Relaxed structures from a DFT study of the aqueous equilibrium [La(HO2)(H2O)7]²⁺ + HO2⁻ ⇌ [La(HO2)2(H2O)5]⁺ + 2 H2O; ligand, in any protonation state: peroxide

They can include metastable forms and fragments. Learned potentials proposed many of the starting structures.

A dissolved species (16 H, 1 La and 11 O atoms, charge +1, singlet), relaxed in B3LYP-D4 in a continuum of water:
28
pbc="F F F"
La -0.126 -0.08 -0.082
O 0.354 0.112 3.213
O 0.852 -0.793 2.172
O 2.368 0.293 -2.267
O 1.755 1.177 -1.274
O -2.595 -0.526 -0.976
O -0.028 -0.971 -2.625
O 1.924 -1.766 -0.467
O -0.76 -2.547 1.01
O -1.961 0.444 1.827
O 0.522 2.102 1.31
O -0.68 2.087 -1.703
H 0.728 -0.254 4.032
H 3.037 0.856 -2.691
H -3.291 -0.036 -0.51
H -2.732 -0.327 -1.916
H 0.836 -0.577 -2.875
H -0.682 -0.543 -3.199
H 2.449 -1.248 -1.113
H 2.478 -1.83 0.326
H -0.247 -2.131 1.752
H -1.675 -2.602 1.324
H -1.382 0.32 2.611
H -2.645 -0.239 1.899
H 0.635 1.708 2.2
H 1.398 2.432 1.058
H 0.309 2.015 -1.795
H -0.839 2.923 -1.24

A dissolved species (12 H, 1 La and 9 O atoms, charge +1, singlet), relaxed in B3LYP-D4 in a continuum of water:
22
pbc="F F F"
La -0.571 -0.402 0.014
O -1.934 -1.75 1.466
O -2.946 -0.745 1.086
O 0.678 0.316 2.102
O 1.452 1.525 1.809
O -2.019 0.346 -2.085
O 1.828 0.597 -0.772
O 0.106 -1.977 -1.987
O 1.281 -2.061 1.11
O -0.783 2.208 0.391
H -3.052 -0.211 1.893
H 1.808 1.781 2.676
H -2.738 0.974 -1.91
H -1.533 0.725 -2.835
H 2.093 1.025 0.068
H 2.51 -0.07 -0.947
H 1.001 -2.352 -1.993
H -0.036 -1.64 -2.886
H 1.434 -1.258 1.672
H 2.09 -2.172 0.587
H -0.696 2.782 -0.385
H 0.027 2.357 0.927

A dissolved species (14 H, 1 La and 10 O atoms, charge +1, singlet), relaxed in B3LYP-D4 in a continuum of water:
25
pbc="F F F"
La 0.258 0.143 0.223
O 1.918 0.55 2.242
O 2.085 1.486 1.113
O 1.06 0.119 -3.111
O 1.503 0.834 -1.911
O -0.882 -1.871 1.563
O -0.193 2.618 -0.982
O -2.319 0.379 -0.446
O 2.259 -1.652 0.246
O -1.071 1.458 2.14
O -0.151 -1.74 -1.623
H 1.516 1.101 2.936
H 0.436 0.737 -3.528
H -0.985 -1.728 2.517
H -0.449 -2.736 1.485
H 0.446 2.177 -1.606
H -1.033 2.669 -1.463
H -2.488 0.727 -1.335
H -2.83 -0.445 -0.399
H 2.051 -2.531 -0.108
H 2.643 -1.816 1.122
H -2.037 1.395 2.078
H -0.861 1.228 3.059
H -1.084 -1.896 -1.833
H 0.207 -1.207 -2.378

A dissolved species (10 H, 1 La and 8 O atoms, charge +1, singlet), relaxed in B3LYP-D4 in a continuum of water:
19
pbc="F F F"
La -0.664 -0.507 -0.154
O 0.681 -1.607 -1.873
O 2.09 -1.21 -1.783
O -1.425 -2.098 1.49
O -2.731 -1.717 0.918
O -0.357 1.243 1.782
O -2.375 1.29 -1.054
O 1.113 1.281 -1.15
O 1.64 -1.235 0.964
H -0.147 2.157 1.532
H 2.196 -1.315 0.161
H 1.751 0.632 -1.515
H -3.108 1.555 -0.475
H 2.499 -1.665 -2.539
H -3.14 -1.179 1.619
H 0.287 1.014 2.471
H -2.006 2.121 -1.394
H 2.079 -0.57 1.516
H 1.619 1.811 -0.515

A dissolved species (12 H, 1 La and 9 O atoms, charge +1, singlet), relaxed in B3LYP-D4 in a continuum of water:
22
pbc="F F F"
La 0.216 -0.189 0.217
O 0.827 2.195 0.397
O 1.982 1.624 1.113
O 0.985 -1.458 2.136
O 1.842 -2.059 1.096
O -2.055 -1.429 0.854
O -0.956 1.289 2.232
O -1.732 1.132 -1.082
O 2.111 0.064 -1.633
O -0.48 -1.804 -1.789
H -2.484 -1.096 1.658
H 0.219 -2.373 -2.148
H -1.554 2.079 -1.197
H -1.896 1.482 2.096
H 2.154 -0.65 -2.287
H 2.708 1.707 0.471
H -0.865 -1.36 -2.562
H -0.47 2.011 1.771
H 2.725 -1.696 1.288
H 2.084 0.883 -2.153
H -2.605 1.093 -0.661
H -2.756 -1.446 0.183

A dissolved species (14 H, 1 La and 10 O atoms, charge +1, singlet), relaxed in B3LYP-D4 in a continuum of water:
25
pbc="F F F"
La -0.023 -0.213 0.227
O -1.395 2.445 -1.28
O -1.302 1.03 -1.646
O 0.299 -1.144 2.702
O 0.913 0.174 2.461
O 0.442 -2.767 -0.357
O 0.984 2.248 0.026
O 2.698 -0.406 0.439
O -1.817 1.524 1.268
O 0.909 -0.166 -2.334
O -2.326 -1.511 0.463
H 2.544 -0.245 1.395
H -2.681 1.14 1.483
H 1.106 -2.91 -1.051
H 0.16 0.486 -2.413
H -3.073 -1.103 -0.003
H 0.302 2.653 -0.553
H 1.06 -1.749 2.75
H -1.874 2.845 -2.025
H -1.966 2.072 0.467
H 1.722 0.348 -2.459
H -2.299 -2.427 0.143
H 1.815 2.301 -0.471
H 3.072 -1.299 0.383
H 0.727 -3.327 0.383

A dissolved species (12 H, 1 La and 9 O atoms, charge +1, singlet), relaxed in B3LYP-D4 in a continuum of water:
22
pbc="F F F"
La 0.167 -0.325 0.231
O -0.408 -2.852 0.828
O -0.967 -1.846 1.752
O 2.505 -1.02 0.222
O 2.288 -1.022 1.682
O 0.632 -1.353 -2.187
O -2.165 -0.834 -0.996
O -0.485 1.729 -1.377
O 1.508 1.89 0.956
O -1.352 1.199 1.837
H 0.322 -3.248 1.336
H 2.765 -0.23 1.985
H 1.533 -1.228 -2.525
H 0.05 -1.052 -2.902
H -2.86 -1.127 -0.386
H -2.568 -0.119 -1.512
H 0.263 2.278 -1.662
H -0.968 1.522 -2.193
H 1.091 2.744 0.761
H 2.395 1.949 0.569
H -1.518 2.107 1.539
H -2.229 0.837 2.039

A dissolved species (10 H, 1 La and 8 O atoms, charge +1, singlet), relaxed in B3LYP-D4 in a continuum of water:
19
pbc="F F F"
La -0.605 -0.25 0.044
O -2.286 -1.838 0.781
O -2.177 -1.006 1.997
O -1.897 1.027 -1.549
O -1.645 -0.18 -2.359
O 0.936 -2.162 -0.936
O -0.834 2.128 1.171
O 1.426 -0.283 1.776
O 1.429 0.984 -1.252
H 1.192 1.766 -1.775
H 1.218 -0.204 2.721
H -0.693 2.895 0.593
H 1.859 -2.195 -0.636
H -1.718 -1.585 2.631
H -0.982 0.114 -3.008
H 2.146 0.349 1.622
H 1.92 0.414 -1.864
H -0.267 2.287 1.943
H 0.979 -2.261 -1.901

A dissolved species (14 H, 1 La and 10 O atoms, charge +1, singlet), relaxed in B3LYP-D4 in a continuum of water:
25
pbc="F F F"
La 0.078 -0.034 0.201
O -2.173 2.264 -1.053
O -0.912 1.643 -1.462
O 0.082 -0.948 2.693
O 1.018 0.17 2.485
O 0.361 -2.635 -0.288
O 1.207 2.429 -0.114
O 2.765 -0.555 0.581
O -1.727 1.451 1.451
O 1.194 -0.298 -2.206
O -2.324 -1.135 -0.11
H 2.473 -0.42 1.515
H -2.426 0.959 1.907
H 1.081 -2.861 -0.898
H 0.864 0.362 -2.838
H -2.382 -1.838 -0.777
H 0.458 2.494 -0.766
H 0.664 -1.722 2.792
H -2.839 1.757 -1.549
H -2.147 1.837 0.642
H 2.16 -0.202 -2.224
H -3.015 -0.497 -0.351
H 2.02 2.459 -0.641
H 3.01 -1.491 0.517
H 0.511 -3.188 0.495

A dissolved species (16 H, 1 La and 11 O atoms, charge +1, singlet), relaxed in B3LYP-D4 in a continuum of water:
28
pbc="F F F"
La 0.229 -0.009 0.128
O 2.405 0.649 -2.499
O 1.052 0.065 -2.487
O -2.942 -0.231 -0.917
O -1.651 -0.608 -1.496
O 0.321 1.456 2.33
O -0.25 -2.619 -0.579
O 1.057 -1.511 2.157
O 1.709 2.093 -0.478
O 2.69 -0.854 -0.398
O -1.924 -0.734 1.555
O -1.519 1.998 -0.2
H 0.52 0.709 -2.985
H -3.585 -0.512 -1.589
H 0.48 2.403 2.191
H -0.472 1.412 2.888
H 0.348 -2.984 -1.249
H -0.979 -2.17 -1.084
H 1.027 -2.463 1.968
H 0.56 -1.403 2.983
H 1.2 2.876 -0.738
H 2.099 1.705 -1.337
H 3.354 -0.544 0.236
H 2.821 -0.299 -1.234
H -1.88 -1.659 1.844
H -2.593 -0.717 0.837
H -2.314 1.485 -0.46
H -1.764 2.465 0.613

A dissolved species (14 H, 1 La and 10 O atoms, charge +1, singlet), relaxed in B3LYP-D4 in a continuum of water:
25
pbc="F F F"
La -0.066 -0.426 -0.362
O 0.635 -2.122 -1.95
O -0.13 -1.242 -2.854
O 1.578 1.234 0.904
O 0.766 2.328 1.435
O -1.221 0.483 1.916
O 2.001 0.865 -1.64
O -2.66 -0.508 -0.917
O -1.132 -2.533 0.856
O 1.726 -1.344 1.443
O -0.729 2.124 -0.875
H 2.083 1.274 -0.735
H -0.477 -3.158 1.205
H 1.928 -0.391 1.611
H -0.625 1.242 2.088
H -0.299 2.544 -0.099
H -2.926 -0.154 -1.78
H 1.416 2.914 1.858
H 0.56 -0.789 -3.37
H 2.544 -1.728 1.09
H -1.128 -0.1 2.686
H -1.675 2.312 -0.778
H -3.248 -0.08 -0.275
H -1.718 -3.068 0.298
H 2.798 0.325 -1.755

A dissolved species (12 H, 1 La and 9 O atoms, charge +1, singlet), relaxed in B3LYP-D4 in a continuum of water:
22
pbc="F F F"
La 0.375 0.147 0.15
O 1.477 -2.289 0.43
O 2.362 -1.229 -0.089
O -0.71 2.11 1.652
O 0.614 2.39 1.063
O 0.764 -0.357 2.76
O -1.29 1.544 -1.447
O -0.173 -1.293 -2.064
O -1.908 -1.072 0.688
O 1.909 1.386 -1.639
H 1.618 2.251 -1.97
H 0.484 -1.234 3.066
H 0.119 -2.216 -2.006
H -1.892 -2.041 0.645
H -1.05 1.493 -2.386
H -2.213 1.249 -1.412
H 1.792 -2.42 1.341
H -1.103 -1.341 -2.335
H -2.322 -0.864 1.541
H -1.315 2.636 1.1
H 2.155 0.88 -2.429
H 0.305 0.27 3.341

A dissolved species (16 H, 1 La and 11 O atoms, charge +1, singlet), relaxed in B3LYP-D4 in a continuum of water:
28
pbc="F F F"
La -0.209 -0.304 -0.027
O 1.29 2.399 1.415
O 1.187 1.007 1.837
O -0.475 0.049 -3.355
O -1.301 0.272 -2.163
O 0.758 -1.86 -1.943
O -2.825 -0.772 0.2
O -1.279 2.126 0.448
O -0.413 -2.817 0.824
O 1.49 1.448 -1.145
O 2.389 -0.973 0.632
O -0.99 -0.21 2.635
H 1.843 2.809 2.101
H -1.127 -0.245 -4.013
H 0.459 -1.301 -2.704
H 1.723 -1.907 -2.013
H -3.082 -1.469 0.824
H -3.257 -1.007 -0.637
H -0.497 2.576 0.831
H -1.474 2.603 -0.373
H 0.302 -3.409 0.541
H -0.449 -2.909 1.789
H 1.056 1.997 -1.816
H 1.63 2.041 -0.374
H 2.999 -0.771 -0.093
H 2.297 -0.128 1.149
H -1.798 0.308 2.772
H -0.245 0.448 2.66

A dissolved species (12 H, 1 La and 9 O atoms, charge +1, singlet), relaxed in B3LYP-D4 in a continuum of water:
22
pbc="F F F"
La -0.429 -0.001 -0.009
O 0.785 1.96 -1.063
O 1.264 1.666 -2.416
O -2.806 -0.089 0.345
O -2.618 -1.475 -0.121
O -1.023 2.21 1.336
O 0.825 -2.279 -0.458
O 2.046 0.768 0.942
O -0.257 -0.948 2.465
O -0.647 -0.207 -2.617
H 2.145 1.281 -2.267
H -3.01 -1.471 -1.012
H -1.242 2.097 2.274
H -0.333 2.893 1.318
H 0.297 -3.086 -0.346
H 1.632 -2.433 0.058
H 2.065 1.271 1.77
H 1.906 1.438 0.223
H -0.88 -1.658 2.688
H 0.61 -1.272 2.757
H -0.432 -1.063 -3.018
H 0.1 0.399 -2.848

A dissolved species (10 H, 1 La and 8 O atoms, charge +1, singlet), relaxed in B3LYP-D4 in a continuum of water:
19
pbc="F F F"
La 0.173 0.434 0.062
O -0.574 2.755 -0.914
O -1.219 2.385 0.362
O 2.663 1.267 0.354
O 2.047 0.684 1.561
O -0.861 -0.003 2.478
O -2.126 -0.794 -0.455
O 0.632 -2.21 0.081
O 0.828 0.105 -2.475
H -1.286 2.652 -1.57
H 3.299 0.588 0.07
H -1.658 -0.558 2.495
H -0.267 -0.394 3.138
H -2.931 -0.301 -0.228
H -2.277 -1.694 -0.126
H -0.137 -2.797 0
H 1.13 -2.554 0.84
H 1.581 -0.474 -2.677
H 0.982 0.91 -2.995

A dissolved species (8 H, 1 La and 7 O atoms, charge +1, singlet), relaxed in B3LYP-D4 in a continuum of water:
16
pbc="F F F"
La 0.107 0.813 -0.072
O 1.709 1.478 1.594
O 1.657 0.053 1.971
O -2.191 1.017 -1.459
O -1.662 2.249 -0.844
O -0.123 -1.703 -0.733
O 1.986 0.526 -1.888
O -1.578 -0.002 1.77
H -1.306 -0.739 2.339
H 0.391 -2.345 -0.217
H 2.888 0.789 -1.644
H 2.077 -0.356 -2.285
H 2.511 -0.295 1.662
H -2.965 0.803 -0.909
H -2.477 -0.223 1.476
H -1.023 -2.065 -0.764

A dissolved species (6 H, 1 La and 6 O atoms, charge +1, singlet), relaxed in B3LYP-D4 in a continuum of water:
13
pbc="F F F"
La -0.441 0.474 0.264
O -2.631 0.567 -1.172
O -2.824 0.702 0.284
O 1.226 1.581 1.976
O 0.621 2.487 0.981
O 0.729 -0.072 -1.992
O 0.537 -1.66 1.385
H -2.979 -0.321 -1.369
H 2.149 1.498 1.678
H 0.216 -0.49 -2.702
H 1.572 -0.553 -1.963
H 0.349 -2.532 1.001
H 1.476 -1.68 1.628

A dissolved species (12 H, 1 La and 9 O atoms, charge +1, singlet), relaxed in B3LYP-D4 in a continuum of water:
22
pbc="F F F"
La 0.238 -0.088 -0.326
O 0.386 -2.723 -0.208
O 1.637 -2.051 0.204
O 0.816 1.966 -1.877
O -0.526 1.407 -2.139
O -0.629 -0.876 2.095
O -0.781 2.074 0.9
O -2.307 -0.693 -0.628
O 2.165 0.934 1.168
O 1.197 -1.046 -2.654
H 0.005 -3.028 0.634
H 0.63 2.799 -1.409
H 0.081 -1.12 2.709
H -1.179 -0.244 2.584
H -1.579 2.438 0.487
H -0.985 2.026 1.847
H -2.906 0.053 -0.793
H -2.731 -1.208 0.077
H 2.447 0.398 1.927
H 2.02 1.825 1.524
H 1.335 -2.005 -2.685
H 0.665 -0.838 -3.438

A dissolved species with 12 outer waters (36 H, 1 La and 21 O atoms, charge +1, singlet), relaxed in B3LYP-D4 in a continuum of water:
58
pbc="F F F"
La -0.514 -0.352 0.63
O 0.541 1.92 0.73
O 1.183 1.268 1.875
O 0.187 -1.833 2.456
O 0.199 -2.778 1.328
O -2.959 -1.291 0.932
O -1.793 0.903 2.629
O -1.78 1.21 -1.17
O 1.578 -0.525 -1.068
O -1.095 -1.882 -1.551
H -3.613 -0.575 1.082
H -0.345 -2.515 -1.607
H -2.322 1.928 -0.754
H -2.755 0.901 2.433
H 1.506 -1.397 -1.516
H 2.156 1.317 1.651
H -1.032 -1.372 -2.398
H -1.552 1.853 2.599
H 1.159 -2.95 1.151
H 1.33 0.161 -1.734
H -2.377 0.747 -1.778
H -3.318 -1.862 0.214
O 2.63 -1.294 3.402
H 1.731 -1.531 3.034
H 2.793 -1.952 4.093
O -1.133 3.508 1.88
H -0.397 2.987 1.411
H -0.732 4.303 2.26
O -0.809 -0.505 -3.905
H -0.38 -1.049 -4.583
H -0.158 0.19 -3.683
O 4.007 -0.945 0.038
H 3.183 -0.711 -0.464
H 4.703 -1.031 -0.631
O 0.608 1.559 -2.621
H -0.212 1.618 -2.083
H 1.241 2.182 -2.198
O -3.549 -2.97 -1.177
H -2.658 -2.648 -1.462
H -4.168 -2.632 -1.842
O 3.764 1.58 1.159
H 3.535 2.119 0.373
H 4.001 0.697 0.794
O 1.338 -3.199 -1.782
H 1.903 -3.452 -1.015
H 1.72 -3.626 -2.562
O 2.754 -3.341 0.556
H 3.338 -2.548 0.471
H 3.281 -4.029 0.99
O -3.191 3.077 0.208
H -2.486 3.409 0.824
H -3.582 3.857 -0.214
O 2.314 2.945 -0.914
H 2.296 3.912 -0.864
H 1.634 2.623 -0.243
O -4.376 1.002 1.548
H -4.127 1.817 1.05
H -5.198 1.202 2.019

A dissolved species with 12 outer waters (36 H, 1 La and 21 O atoms, charge +1, singlet), relaxed in B3LYP-D4 in a continuum of water:
58
pbc="F F F"
La -0.207 0.049 0.416
O 0.995 1.985 1.339
O 1.799 0.937 1.973
O 0.314 -1.963 1.796
O 0.964 -2.282 0.524
O -2.736 -0.827 0.779
O -1.115 0.956 2.843
O -1.674 2.159 -0.341
O 1.674 0.399 -1.42
O -1.091 -0.853 -1.973
H -2.636 -1.593 1.399
H -0.324 -1.235 -2.46
H -1.179 3.013 -0.375
H -1.998 1.325 2.629
H 1.65 -0.371 -2.029
H 2.607 0.872 1.395
H -1.368 -0.052 -2.479
H -0.492 1.699 2.726
H 1.94 -2.241 0.725
H 1.4 1.191 -1.957
H -2.405 2.249 0.307
H -3.129 -1.217 -0.039
O 0.806 -4.155 -1.476
H 0.713 -3.63 -0.649
H -0.082 -4.502 -1.656
O -0.06 4.326 -0.792
H -0.389 5.202 -1.045
H 0.677 4.481 -0.143
O -1.86 1.549 -2.979
H -2.013 1.853 -2.051
H -2.669 1.742 -3.475
O -2.069 -2.943 2.367
H -1.127 -2.726 2.106
H -2.26 -3.804 1.965
O 1.991 4.349 0.973
H 1.694 3.412 1.207
H 1.853 4.874 1.775
O 2.278 -1.904 3.609
H 2.237 -2.709 4.146
H 1.481 -1.946 3.006
O 3.573 -2.093 1.238
H 3.322 -2.076 2.197
H 4.138 -2.871 1.118
O -3.531 1.617 1.627
H -3.478 0.674 1.336
H -4.45 1.785 1.88
O 3.85 0.503 0.257
H 3.179 0.484 -0.465
H 3.913 -0.434 0.547
O 1.25 -1.899 -2.956
H 1.157 -2.784 -2.521
H 1.44 -2.068 -3.89
O -3.55 -1.931 -1.607
H -2.629 -1.702 -1.883
H -3.572 -2.898 -1.557
O 0.765 2.555 -2.796
H -0.118 2.231 -3.071
H 0.553 3.238 -2.12

A dissolved species with 12 outer waters (34 H, 1 La and 20 O atoms, charge +1, singlet), relaxed in B3LYP-D4 in a continuum of water:
55
pbc="F F F"
La -0.798 0.013 -0.135
O -2.243 -1.673 0.927
O -2.519 -0.509 1.779
O -2.16 1.165 -1.794
O -1.89 -0.101 -2.488
O 0.094 -2.296 -1.038
O -0.824 2.333 1.103
O 0.915 -0.283 1.935
O 1.567 0.945 -0.94
H 1.533 1.524 -1.74
H 0.392 -0.464 2.753
H -1.14 3.132 0.61
H 0.777 -2.581 -0.397
H -1.997 -0.704 2.604
H -1.157 0.104 -3.143
H 1.381 0.573 2.05
H 2.255 0.257 -1.106
H 0.11 2.518 1.338
H 0.572 -2.227 -1.897
O 0.135 0.229 -4.205
H 0.624 1.04 -3.943
H 0.721 -0.516 -3.938
O 2.133 -2.448 0.88
H 1.795 -1.666 1.388
H 2.643 -2.986 1.504
O 1.251 2.53 -3.137
H 0.376 2.992 -3.051
H 1.879 3.176 -3.491
O 3.314 -1.151 -1.233
H 4.276 -1.056 -1.174
H 3.034 -1.684 -0.448
O 1.945 2.218 1.442
H 2.741 2.747 1.595
H 1.999 1.873 0.517
O -0.833 -1.176 3.801
H -0.714 -2.109 3.514
H -0.952 -1.173 4.78
O -1.727 4.493 -0.305
H -1.56 4.216 -1.24
H -1.187 5.286 -0.173
O 1.669 -1.887 -3.277
H 1.985 -2.612 -3.836
H 2.415 -1.657 -2.672
O -1.266 3.391 -2.763
H -1.631 2.483 -2.493
H -1.788 3.682 -3.525
O -1.181 -1.058 6.525
H -0.437 -1.426 7.028
H -1.951 -1.564 6.829
O -0.64 -3.43 2.204
H 0.232 -3.325 1.79
H -1.233 -2.815 1.69
O -4.359 -1.951 -0.697
H -3.595 -1.853 -0.064
H -4.983 -2.536 -0.243

A dissolved species with 12 outer waters (34 H, 1 La and 20 O atoms, charge +1, singlet), relaxed in B3LYP-D4 in a continuum of water:
55
pbc="F F F"
La -0.919 -0.254 -0.091
O -2.343 -1.9 1.009
O -2.497 -0.761 1.931
O -2.288 0.884 -1.795
O -2.209 -0.462 -2.379
O -0.148 -2.582 -1.084
O -1.224 2.19 0.77
O 1.186 -0.067 1.55
O 1.225 0.475 -1.501
H 0.884 1.015 -2.247
H 1.011 0.041 2.519
H -0.677 2.855 0.293
H 0.659 -2.791 -0.574
H -2.068 -1.076 2.766
H -1.633 -0.338 -3.177
H 1.721 0.713 1.283
H 1.854 -0.206 -1.836
H -1.074 2.344 1.735
H 0.148 -2.527 -2.026
O 0.862 -2.337 -3.63
H 1.715 -2.077 -3.225
H 0.473 -1.506 -3.978
O 2.112 -2.451 0.601
H 1.893 -1.588 1.036
H 2.776 -2.88 1.161
O 0.487 3.826 -0.694
H 0.578 4.782 -0.563
H 1.302 3.417 -0.32
O -1.147 -1.807 4.105
H -0.773 -2.518 3.52
H -1.605 -2.255 4.832
O -0.288 2.306 -2.948
H -1.071 1.862 -2.522
H 0.016 2.961 -2.284
O -0.41 -3.438 2.1
H 0.433 -3.197 1.677
H -1.104 -2.91 1.612
O 0.54 0.269 4.161
H -0.054 -0.513 4.302
H 1.212 0.236 4.858
O -0.501 -0.039 -4.487
H -0.86 0.025 -5.385
H -0.224 0.867 -4.243
O -0.904 2.504 3.464
H -0.417 3.303 3.717
H -0.354 1.752 3.789
O 2.955 -1.595 -1.926
H 3.908 -1.43 -1.987
H 2.794 -1.959 -1.023
O 2.403 2.103 0.277
H 3.363 2.2 0.184
H 2.112 1.521 -0.473
O -4.674 0.955 -0.56
H -3.81 0.934 -1.056
H -5.346 1.124 -1.235

A dissolved species with 12 outer waters (38 H, 1 La and 22 O atoms, charge +1, singlet), relaxed in B3LYP-D4 in a continuum of water:
61
pbc="F F F"
La -0.739 0.01 0.557
O -1.735 2.252 -1.793
O -1.479 0.814 -1.749
O -0.677 -1.543 2.707
O -0.505 -0.125 3.024
O 0 -2.389 -0.261
O 0.145 2.55 0.108
O 1.932 0.108 0.696
O -2.697 1.715 0.971
O 0.897 0.525 -2.972
O -3.007 -1.322 0.451
H 2.102 0.441 1.615
H -2.544 2.301 1.76
H 0.626 -2.329 -1.03
H 0.026 0.587 -2.483
H -3.472 -0.984 -0.355
H -0.535 2.736 -0.586
H 0.234 -1.917 2.666
H -1.379 2.502 -2.685
H -2.715 2.298 0.194
H 1.521 1.066 -2.439
H -2.861 -2.281 0.278
H 1.003 2.522 -0.374
H 2.49 -0.694 0.562
H 0.531 -2.734 0.492
O 1.902 1.046 3.252
H 1.573 1.961 3.112
H 1.062 0.516 3.286
O 0.526 3.45 2.639
H 0.908 4.34 2.674
H 0.393 3.249 1.68
O 1.585 -3.004 1.962
H 1.707 -3.914 2.269
H 2.37 -2.796 1.409
O 3.331 -2.135 0.005
H 2.908 -2.13 -0.89
H 4.286 -2.06 -0.138
O 1.786 -1.979 -2.238
H 1.504 -1.089 -2.568
H 1.841 -2.571 -3.025
O -2.298 0.793 4.712
H -1.614 0.361 4.115
H -1.897 0.809 5.593
O -2.192 3.121 3.23
H -1.231 3.301 3.125
H -2.241 2.357 3.854
O -2.247 -3.931 -0.122
H -1.38 -3.495 -0.305
H -2.567 -4.237 -0.984
O 1.967 -3.709 -4.379
H 2.644 -3.447 -5.023
H 1.15 -3.767 -4.899
O 2.495 1.942 -1.175
H 2.498 1.249 -0.466
H 3.37 2.357 -1.17
O -3.916 -0.155 -1.852
H -2.979 0.212 -1.907
H -4.008 -0.749 -2.611
O -0.522 2.622 -4.228
H 0.134 1.932 -3.985
H -0.011 3.442 -4.305

A dissolved species with 12 outer waters (38 H, 1 La and 22 O atoms, charge +1, singlet), relaxed in B3LYP-D4 in a continuum of water:
61
pbc="F F F"
La -0.728 0.218 -0.005
O -1.824 2.548 -2.158
O -1.762 1.091 -2.163
O -0.722 -0.691 2.5
O -0.025 0.585 2.326
O -0.415 -2.347 -0.307
O 0.537 2.507 -0.782
O 1.933 -0.172 -0.164
O -2.379 2.333 0.493
O 0.24 0.105 -3.657
O -3.18 -0.671 0.326
H 2.248 0.423 0.561
H -3.28 2.025 0.673
H 0.101 -2.471 -1.148
H -0.51 0.519 -3.144
H -3.719 -0.35 -0.437
H -0.165 2.863 -1.365
H -0.005 -1.378 2.44
H -2.451 2.743 -2.903
H -2.395 2.672 -0.433
H 1.04 0.582 -3.355
H -3.213 -1.655 0.281
H 1.27 2.251 -1.388
H 2.384 -1.023 0.033
H 0.149 -2.628 0.456
O 2.516 1.277 2.102
H 1.639 0.88 2.355
H 2.296 2.226 1.947
O -4.291 0.364 -1.962
H -3.343 0.672 -2.099
H -4.795 1.168 -1.772
O 3.437 -2.22 0.913
H 4.016 -2.901 0.543
H 4.014 -1.604 1.437
O 0.795 -2.399 -2.712
H 1.763 -2.436 -2.667
H 0.589 -1.493 -3.067
O 2.439 1.301 -2.365
H 3.354 1.562 -2.547
H 2.467 0.659 -1.613
O 1.391 3.771 1.546
H 1.114 3.439 0.662
H 0.588 3.619 2.097
O -0.988 3.019 2.881
H -1.57 3.075 2.098
H -0.703 2.067 2.844
O 4.701 -0.33 2.396
H 3.98 0.341 2.325
H 5.474 0.08 1.978
O -3.588 2.823 -4.193
H -4.214 2.097 -4.031
H -4.135 3.624 -4.181
O 0.99 -2.725 1.995
H 0.957 -3.533 2.558
H 1.927 -2.61 1.71
O -2.912 -3.405 0.02
H -1.961 -3.174 -0.117
H -2.929 -3.941 0.828
O 0.911 -4.986 3.575
H 0.739 -4.781 4.508
H 0.205 -5.606 3.329
